Relaxed structures: P63/mmc Zn(0001) on Immm Sr2PdO3(001)

9 cells of Zn(0001) on 4 of Sr2PdO3(001), with [2-1-10] along [010]; the film is strained by +3.1% and +1.3% in the plane and −4.9% along its normal. The learned potential PET-MAD placed the film on the substrate, for up to three pairs of terminations. DFT then relaxed up to 6 Å on each side of the interface, with the rest of the substrate held and the rest of the film rigid, and the same atoms of each slab alone.

The interface (O48Pd16Sr32Zn45), relaxed in r2SCAN+rVV10:
141
Lattice="0 7.9849 0 -7.0367 -3.9924 0 0 0 50.4" pbc="T T F"
O -5.276 -1.996 7.627
O -5.276 1.996 7.627
O -1.757 1.996 7.627
O -1.757 5.989 7.627
Sr -3.522 -0.002 7.766
Sr -0.003 -0.002 7.766
Sr -3.522 3.991 7.766
Sr -0.003 3.991 7.766
O -5.284 -0.001 9.583
O -1.766 -0.001 9.583
O -5.284 3.991 9.583
O -1.766 3.991 9.583
Pd -5.275 -1.998 9.665
Pd -5.275 1.994 9.665
Pd -1.757 1.994 9.665
Pd -1.757 5.987 9.665
Sr -3.521 -0.001 11.529
Sr -0.003 -0.001 11.529
Sr -3.521 3.992 11.529
Sr -0.003 3.992 11.529
O -5.276 -1.998 11.714
O -5.276 1.995 11.714
O -1.758 1.995 11.714
O -1.758 5.987 11.714
O -3.518 0 13.993
O 0 0 13.993
O -3.518 3.992 13.993
O 0 3.992 13.993
Sr -5.277 -1.996 14.163
Sr -5.277 1.996 14.163
Sr -1.759 1.996 14.163
Sr -1.759 5.989 14.163
O -3.518 -1.996 16.042
Pd -3.518 0 16.042
Pd 0 0 16.042
O -3.518 1.996 16.042
O 0 1.996 16.042
Pd -3.518 3.992 16.042
Pd 0 3.992 16.042
O 0 5.989 16.042
Sr -5.277 -1.996 17.921
Sr -5.277 1.996 17.921
Sr -1.759 1.996 17.921
Sr -1.759 5.989 17.921
O -3.518 0 18.091
O 0 0 18.091
O -3.518 3.992 18.091
O 0 3.992 18.091
O -5.277 -1.996 20.383
O -5.277 1.996 20.383
O -1.759 1.996 20.383
O -1.759 5.989 20.383
Sr -3.518 0 20.552
Sr 0 0 20.552
Sr -3.518 3.992 20.552
Sr 0 3.993 20.552
Pd -5.277 -1.996 22.431
O -5.277 0 22.431
O -1.759 0 22.431
Pd -5.277 1.996 22.431
Pd -1.759 1.996 22.431
O -5.277 3.992 22.431
O -1.759 3.992 22.431
Pd -1.759 5.989 22.431
Sr -3.518 0 24.311
Sr 0 0 24.311
Sr -3.518 3.992 24.311
Sr 0 3.992 24.311
O -5.277 -1.996 24.48
O -5.277 1.996 24.48
O -1.759 1.996 24.48
O -1.759 5.989 24.48
O -3.496 0.023 26.763
O -3.497 3.966 26.76
O -0.011 4.019 26.76
O -0.011 7.959 26.763
Sr -5.27 -1.997 26.934
Sr -1.763 1.997 26.925
Sr -1.743 5.987 26.925
Sr -5.27 1.996 26.966
O -6.988 -1.996 28.772
O -3.552 -1.998 28.774
Pd -3.45 -0.006 28.821
Pd -0.049 0.003 28.82
Pd -3.451 3.993 28.82
Pd -0.049 3.991 28.819
O -6.895 1.998 28.922
O -3.634 1.993 28.919
Sr -1.798 2 30.629
Sr -1.694 5.983 30.633
Sr -5.267 -1.996 30.69
Sr -5.263 1.994 30.828
O -3.46 -0.059 30.888
O -0.03 0.059 30.886
O -0.032 3.936 30.882
O -3.459 4.045 30.885
Zn -3.116 -0.484 33.011
Zn -0.381 0.47 33.012
Zn -0.41 3.509 33.048
Zn -3.098 4.464 33.023
Zn -2.753 1.989 33.82
Zn -0.715 5.99 33.802
Zn -5.268 -2.005 33.854
Zn -5.261 0.689 33.922
Zn -5.247 3.296 33.926
Zn -6.004 -3.308 36.035
Zn -3.592 -1.97 35.967
Zn -6.018 -0.674 36.025
Zn -1.305 -0.629 35.967
Zn -3.606 0.662 36.001
Zn -1.271 2.011 35.99
Zn -3.6 3.384 35.994
Zn -1.308 4.654 35.964
Zn -6.003 2.001 36.074
Zn -5.213 -1.987 38.26
Zn -2.867 -0.656 38.26
Zn -5.213 0.675 38.26
Zn -0.522 0.675 38.26
Zn -2.867 2.006 38.26
Zn -5.213 3.337 38.26
Zn -0.522 3.337 38.26
Zn -2.867 4.667 38.26
Zn -0.522 5.998 38.26
Zn -5.99 -3.316 40.48
Zn -3.644 -1.985 40.48
Zn -5.99 -0.654 40.48
Zn -1.299 -0.654 40.48
Zn -3.644 0.676 40.48
Zn -5.99 2.007 40.48
Zn -1.299 2.007 40.48
Zn -3.644 3.338 40.48
Zn -1.299 4.669 40.48
Zn -5.213 -1.984 42.789
Zn -2.867 -0.653 42.789
Zn -5.213 0.677 42.789
Zn -0.522 0.677 42.789
Zn -2.867 2.008 42.789
Zn -5.213 3.339 42.789
Zn -0.522 3.339 42.789
Zn -2.867 4.67 42.789
Zn -0.522 6.001 42.789

The strained slab of P63/mmc Zn(0001) alone (Zn45), relaxed in r2SCAN+rVV10:
45
Lattice="0 7.9849 0 -7.0367 -3.9924 0 0 0 22.4" pbc="T T F"
Zn -5.18 -2.005 6.625
Zn -2.835 -0.674 6.625
Zn -5.18 0.656 6.625
Zn -0.489 0.656 6.625
Zn -2.835 1.987 6.625
Zn -5.18 3.318 6.625
Zn -0.489 3.318 6.625
Zn -2.835 4.649 6.625
Zn -0.489 5.98 6.625
Zn -5.956 -3.324 8.951
Zn -3.611 -1.993 8.951
Zn -5.956 -0.663 8.951
Zn -1.265 -0.663 8.951
Zn -3.611 0.668 8.951
Zn -5.956 1.999 8.951
Zn -1.265 1.999 8.951
Zn -3.611 3.33 8.951
Zn -1.265 4.66 8.951
Zn -5.183 -2 11.199
Zn -2.837 -0.669 11.199
Zn -5.183 0.662 11.199
Zn -0.492 0.662 11.199
Zn -2.837 1.993 11.199
Zn -5.183 3.323 11.199
Zn -0.492 3.323 11.199
Zn -2.837 4.654 11.199
Zn -0.492 5.985 11.199
Zn -5.96 -3.329 13.419
Zn -3.614 -1.999 13.419
Zn -5.96 -0.668 13.419
Zn -1.269 -0.668 13.419
Zn -3.614 0.663 13.419
Zn -5.96 1.994 13.419
Zn -1.269 1.994 13.419
Zn -3.614 3.325 13.419
Zn -1.269 4.655 13.419
Zn -5.183 -1.998 15.728
Zn -2.837 -0.667 15.728
Zn -5.183 0.664 15.728
Zn -0.492 0.664 15.728
Zn -2.837 1.995 15.728
Zn -5.183 3.326 15.728
Zn -0.492 3.326 15.728
Zn -2.837 4.657 15.728
Zn -0.492 5.987 15.728
